Relaxed surfaces of Ni3Si (Pm-3m)

Miller indices refer to the conventional cell with roughly a = 3.5 Å. A slab's termination, or an adsorbate's site, needn't be the most stable one. Unless it was free, the lattice is the bulk crystal's, which may come from another functional.

A (100) slab with NiSi beyond the crystal's formula (Ni10Si4), relaxed in r2SCAN:
14
Lattice="3.4645 0 0 0 3.4645 0 0 0 24.3735" pbc="T T F"
Ni 1.732 1.732 6.914
Si 0 0 7.107
Ni 1.732 0 8.698
Ni 0 1.732 8.698
Ni 1.732 1.732 10.435
Si 0 0 10.479
Ni 1.732 0 12.187
Ni 0 1.732 12.187
Si 0 0 13.895
Ni 1.732 1.732 13.939
Ni 1.732 0 15.675
Ni 0 1.732 15.675
Si 0 0 17.267
Ni 1.732 1.732 17.459

A (100) slab with Si2 beyond the crystal's formula (Ni18Si8), relaxed in r2SCAN:
26
Lattice="4.8995 0 0 0 4.8995 0 0 0 24.3735" pbc="T T F"
Ni 0 2.45 6.988
Si 0 0 7.158
Si 2.45 2.45 7.158
Ni 1.236 1.214 8.695
Ni 3.664 1.214 8.695
Ni 1.236 3.686 8.695
Ni 3.664 3.686 8.695
Ni 2.45 0 10.428
Ni 0 2.45 10.444
Si 0 0 10.486
Si 2.45 2.45 10.486
Ni 1.227 1.223 12.187
Ni 3.673 1.223 12.187
Ni 1.227 3.677 12.187
Ni 3.673 3.677 12.187
Si 0 0 13.888
Ni 2.45 0 13.946
Ni 0 2.45 13.93
Si 2.45 2.45 13.888
Ni 1.236 1.214 15.679
Ni 3.664 1.214 15.679
Ni 1.236 3.686 15.679
Ni 3.664 3.686 15.679
Si 0 0 17.215
Si 2.45 2.45 17.215
Ni 0 2.45 17.386

A (100) slab with Ni4 beyond the crystal's formula (Ni22Si6), relaxed in r2SCAN:
28
Lattice="3.4645 0 0 0 6.929 0 0 0 24.3735" pbc="T T F"
Ni 1.732 1.574 6.991
Ni 0 3.464 6.987
Ni 1.732 5.355 6.991
Si 0 0 7.085
Ni 0 1.734 8.717
Ni 1.732 3.464 8.66
Ni 0 5.195 8.717
Ni 1.732 0 8.818
Si 0 3.464 10.416
Si 0 0 10.467
Ni 1.732 1.764 10.46
Ni 1.732 5.165 10.46
Ni 1.732 0 12.187
Ni 0 1.735 12.187
Ni 1.732 3.464 12.187
Ni 0 5.194 12.187
Si 0 0 13.907
Ni 1.732 1.764 13.914
Ni 1.732 5.165 13.914
Si 0 3.464 13.957
Ni 1.732 0 15.556
Ni 0 1.734 15.656
Ni 1.732 3.464 15.713
Ni 0 5.195 15.656
Si 0 0 17.289
Ni 1.732 1.574 17.383
Ni 0 3.464 17.386
Ni 1.732 5.355 17.383
